Relaxed surfaces of In2Mo3O12 (Pbcn)

Miller indices refer to the conventional cell with roughly a = 13.4 Å, b = 9.7 Å, c = 9.8 Å. A slab's termination, or an adsorbate's site, needn't be the most stable one. Unless it was free, the lattice is the bulk crystal's, which may come from another functional.

A (100) slab (8 In, 12 Mo and 48 O atoms), relaxed in r2SCAN with the first 32 atoms held:
68
Lattice="9.6739 0 0 0 9.7645 0 0 0 27.5575" pbc="T T F"
O 8.003 0.822 10.819
O 1.671 5.704 10.819
O 3.597 1.203 11.189
O 6.077 6.085 11.189
O 5.625 3.163 11.683
O 4.048 8.046 11.683
In 7.247 4.519 12.034
In 2.427 9.401 12.034
O 0.779 0.949 12.323
O 8.895 5.831 12.323
Mo 8.707 1.186 12.388
Mo 0.967 6.068 12.388
O 8.387 2.875 12.787
O 1.287 7.757 12.787
O 8 0.121 13.598
O 1.674 5.004 13.598
O 3.163 0.121 13.959
O 6.511 5.004 13.959
O 3.55 2.875 14.771
O 6.124 7.757 14.771
O 5.616 0.949 15.234
Mo 3.87 1.186 15.17
O 4.058 5.831 15.234
Mo 5.804 6.068 15.17
In 2.41 4.519 15.524
In 7.264 9.401 15.524
O 0.789 3.163 15.875
O 8.885 8.046 15.875
O 8.434 1.203 16.368
O 1.24 6.085 16.368
O 3.166 0.822 16.738
O 6.508 5.704 16.738
O 8.003 4.682 7.39
O 1.671 9.564 7.39
O 8.268 1.931 8.038
O 1.406 6.814 8.038
Mo 8.713 3.622 8.495
O 0.839 3.845 8.471
Mo 0.961 8.504 8.495
O 8.835 8.727 8.471
In 7.336 0.304 8.933
In 2.338 5.186 8.933
O 5.637 1.594 9.24
O 4.037 6.476 9.24
O 3.647 3.632 9.581
O 6.026 8.515 9.581
O 8.066 3.993 10.112
O 1.608 8.876 10.112
Mo 4.621 2.414 10.426
Mo 5.053 7.296 10.426
Mo 9.458 2.414 17.132
Mo 0.216 7.296 17.132
O 3.229 3.993 17.445
O 6.445 8.876 17.445
O 8.484 3.632 17.977
O 1.189 8.515 17.977
O 0.8 1.594 18.317
O 8.874 6.476 18.317
In 2.499 0.304 18.624
In 7.175 5.186 18.624
Mo 3.876 3.622 19.062
O 5.676 3.845 19.086
Mo 5.798 8.504 19.062
O 3.998 8.727 19.086
O 3.431 1.931 19.52
O 6.243 6.814 19.52
O 3.166 4.682 20.168
O 6.508 9.564 20.168

A (100) slab with OH added as an adsorbate (1 H, 8 In, 12 Mo and 49 O atoms, net moment 1 μB), relaxed in r2SCAN with the first 34 atoms held:
70
Lattice="9.6739 0 0 0 9.7645 0 0 0 27.5575" pbc="T T F"
O 8.003 4.682 6.14
O 1.671 9.564 6.14
O 8.268 1.931 6.788
O 1.406 6.814 6.788
Mo 8.713 3.622 7.245
O 0.839 3.845 7.221
Mo 0.961 8.504 7.245
O 8.835 8.727 7.221
In 7.336 0.304 7.683
In 2.338 5.186 7.683
O 5.637 1.594 7.99
O 4.037 6.476 7.99
O 3.647 3.632 8.331
O 6.026 8.515 8.331
O 8.066 3.993 8.862
O 1.608 8.876 8.862
Mo 4.621 2.414 9.176
Mo 5.053 7.296 9.176
O 8.003 0.822 9.569
O 1.671 5.704 9.569
O 3.597 1.203 9.939
O 6.077 6.085 9.939
O 5.625 3.163 10.433
O 4.048 8.046 10.433
In 7.247 4.519 10.784
In 2.427 9.401 10.784
O 0.779 0.949 11.073
Mo 8.707 1.186 11.138
O 8.895 5.831 11.073
Mo 0.967 6.068 11.138
O 8.387 2.875 11.537
O 1.287 7.757 11.537
O 8 0.121 12.348
O 1.674 5.004 12.348
O 6.391 5.007 12.644
O 3.134 0.227 12.681
O 3.544 2.995 13.526
O 6.214 7.767 13.465
O 5.648 1.071 13.771
Mo 3.909 1.3 13.838
Mo 5.806 6.105 13.884
O 4.055 5.933 14.067
In 2.383 4.621 14.325
In 7.223 9.486 14.291
O 0.791 3.199 14.69
O 8.917 8.3 14.889
O 8.278 1.41 15.097
O 1.142 6.192 15.082
O 3.325 0.882 15.447
O 6.631 5.67 15.376
Mo 9.42 2.469 15.906
Mo 0.251 7.393 16.008
O 6.23 9.008 16.092
O 3.041 4.215 16.313
O 8.57 3.729 16.796
O 1.367 8.484 16.842
O 0.734 1.517 17.027
O 8.895 6.595 17.198
In 2.52 0.423 17.321
In 7.223 5.26 17.373
O 5.637 3.803 17.59
Mo 3.831 3.745 17.833
Mo 5.764 8.603 17.765
O 6.027 6.851 18.048
O 4.024 8.993 18.038
O 3.297 2.1 18.296
O 6.731 9.489 18.832
O 3.418 4.82 19.071
O 6.969 4.406 19.369
H 6.235 4.907 19.769

A (100) slab (8 In, 12 Mo and 48 O atoms), relaxed in r2SCAN with the first 34 atoms held:
68
Lattice="9.6739 0 0 0 9.7645 0 0 0 27.5575" pbc="T T F"
O 8.003 4.682 6.14
O 1.671 9.564 6.14
O 8.268 1.931 6.788
O 1.406 6.814 6.788
Mo 8.713 3.622 7.245
O 0.839 3.845 7.221
Mo 0.961 8.504 7.245
O 8.835 8.727 7.221
In 7.336 0.304 7.683
In 2.338 5.186 7.683
O 5.637 1.594 7.99
O 4.037 6.476 7.99
O 3.647 3.632 8.331
O 6.026 8.515 8.331
O 8.066 3.993 8.862
O 1.608 8.876 8.862
Mo 4.621 2.414 9.176
Mo 5.053 7.296 9.176
O 8.003 0.822 9.569
O 1.671 5.704 9.569
O 3.597 1.203 9.939
O 6.077 6.085 9.939
O 5.625 3.163 10.433
O 4.048 8.046 10.433
In 7.247 4.519 10.784
In 2.427 9.401 10.784
O 0.779 0.949 11.073
Mo 8.707 1.186 11.138
O 8.895 5.831 11.073
Mo 0.967 6.068 11.138
O 8.387 2.875 11.537
O 1.287 7.757 11.537
O 8 0.121 12.348
O 1.674 5.004 12.348
O 3.23 0.169 12.652
O 6.446 5.051 12.653
O 3.478 2.944 13.462
O 6.2 7.826 13.462
Mo 3.902 1.277 13.837
Mo 5.774 6.159 13.838
O 5.654 1.098 13.893
O 4.022 5.982 13.892
In 2.416 4.624 14.313
In 7.26 9.506 14.314
O 0.738 3.356 14.834
O 8.941 8.244 14.836
O 8.372 1.388 15.143
O 1.298 6.267 15.139
O 3.206 0.843 15.396
O 6.469 5.726 15.397
Mo 9.402 2.521 16.008
Mo 0.276 7.404 16.007
O 6.352 8.993 16.15
O 3.323 4.116 16.151
O 8.425 3.692 16.907
O 1.261 8.571 16.904
O 0.771 1.632 17.124
O 8.907 6.52 17.126
In 2.535 0.44 17.334
In 7.146 5.323 17.334
Mo 3.875 3.769 17.811
Mo 5.805 8.65 17.812
O 5.658 4.018 17.918
O 4.022 8.901 17.923
O 3.447 2.069 18.232
O 6.233 6.951 18.234
O 3.083 4.817 18.872
O 6.601 9.7 18.868

A (100) slab (8 In, 12 Mo and 48 O atoms), relaxed in HSE06+D4 with the first 34 atoms held:
68
Lattice="9.6739 0 0 0 9.7645 0 0 0 27.5575" pbc="T T F"
O 8.003 4.682 6.14
O 1.671 9.564 6.14
O 8.268 1.931 6.788
O 1.406 6.814 6.788
Mo 8.713 3.622 7.245
O 0.839 3.845 7.221
Mo 0.961 8.504 7.245
O 8.835 8.727 7.221
In 7.336 0.304 7.683
In 2.338 5.186 7.683
O 5.637 1.594 7.99
O 4.037 6.476 7.99
O 3.647 3.632 8.331
O 6.026 8.515 8.331
O 8.066 3.993 8.862
O 1.608 8.876 8.862
Mo 4.621 2.414 9.176
Mo 5.053 7.296 9.176
O 8.003 0.822 9.569
O 1.671 5.704 9.569
O 3.597 1.203 9.939
O 6.077 6.085 9.939
O 5.625 3.163 10.433
O 4.048 8.046 10.433
In 7.247 4.519 10.784
In 2.427 9.401 10.784
O 0.779 0.949 11.073
Mo 8.707 1.186 11.138
O 8.895 5.831 11.073
Mo 0.967 6.068 11.138
O 8.387 2.875 11.537
O 1.287 7.757 11.537
O 8 0.121 12.348
O 1.674 5.004 12.348
O 3.247 0.191 12.624
O 6.427 5.073 12.624
O 3.487 2.938 13.466
O 6.187 7.82 13.466
Mo 3.91 1.279 13.812
Mo 5.764 6.161 13.812
O 5.647 1.095 13.882
O 4.027 5.977 13.882
In 2.415 4.624 14.299
In 7.259 9.507 14.299
O 0.734 3.354 14.804
O 8.94 8.236 14.804
O 8.384 1.394 15.095
O 1.29 6.276 15.095
O 3.206 0.823 15.343
O 6.468 5.705 15.343
Mo 9.406 2.511 15.959
Mo 0.268 7.394 15.959
O 3.3 4.126 16.135
O 6.374 9.008 16.135
O 8.435 3.669 16.858
O 1.239 8.551 16.858
O 0.771 1.616 17.05
O 8.903 6.498 17.05
In 2.529 0.409 17.266
In 7.145 5.291 17.266
Mo 3.88 3.737 17.759
O 5.653 3.988 17.83
Mo 5.794 8.62 17.759
O 4.021 8.87 17.83
O 3.453 2.042 18.137
O 6.221 6.924 18.137
O 3.117 4.753 18.85
O 6.557 9.635 18.85

A (100) slab with OH added as an adsorbate (1 H, 8 In, 12 Mo and 49 O atoms, net moment 1 μB), relaxed in HSE06+D4 with the first 34 atoms held:
70
Lattice="9.6739 0 0 0 9.7645 0 0 0 27.5575" pbc="T T F"
O 8.003 4.682 6.14
O 1.671 9.564 6.14
O 8.268 1.931 6.788
O 1.406 6.814 6.788
Mo 8.713 3.622 7.245
O 0.839 3.845 7.221
Mo 0.961 8.504 7.245
O 8.835 8.727 7.221
In 7.336 0.304 7.683
In 2.338 5.186 7.683
O 5.637 1.594 7.99
O 4.037 6.476 7.99
O 3.647 3.632 8.331
O 6.026 8.515 8.331
O 8.066 3.993 8.862
O 1.608 8.876 8.862
Mo 4.621 2.414 9.176
Mo 5.053 7.296 9.176
O 8.003 0.822 9.569
O 1.671 5.704 9.569
O 3.597 1.203 9.939
O 6.077 6.085 9.939
O 5.625 3.163 10.433
O 4.048 8.046 10.433
In 7.247 4.519 10.784
In 2.427 9.401 10.784
O 0.779 0.949 11.073
Mo 8.707 1.186 11.138
O 8.895 5.831 11.073
Mo 0.967 6.068 11.138
O 8.387 2.875 11.537
O 1.287 7.757 11.537
O 8 0.121 12.348
O 1.674 5.004 12.348
O 3.175 0.233 12.648
O 6.396 5.036 12.625
O 3.54 2.976 13.513
O 6.194 7.774 13.465
O 5.647 1.074 13.79
Mo 3.919 1.297 13.812
Mo 5.789 6.117 13.848
O 4.053 5.936 14.001
In 2.395 4.62 14.305
In 7.23 9.482 14.278
O 0.773 3.24 14.686
O 8.912 8.254 14.83
O 8.331 1.387 15.053
O 1.193 6.226 15.059
O 6.577 5.671 15.337
O 3.298 0.856 15.384
Mo 9.418 2.474 15.871
Mo 0.25 7.387 15.955
O 6.28 9.023 16.093
O 3.09 4.197 16.255
O 8.519 3.693 16.744
O 1.299 8.512 16.804
O 0.746 1.555 16.985
O 8.903 6.553 17.107
In 2.508 0.412 17.257
In 7.209 5.256 17.304
O 5.627 3.845 17.614
Mo 5.752 8.598 17.726
Mo 3.836 3.73 17.782
O 4.003 8.937 17.913
O 6.066 6.868 18.012
O 3.339 2.072 18.199
O 6.633 9.506 18.827
O 3.341 4.772 19
O 7.014 4.457 19.364
H 6.29 4.97 19.766
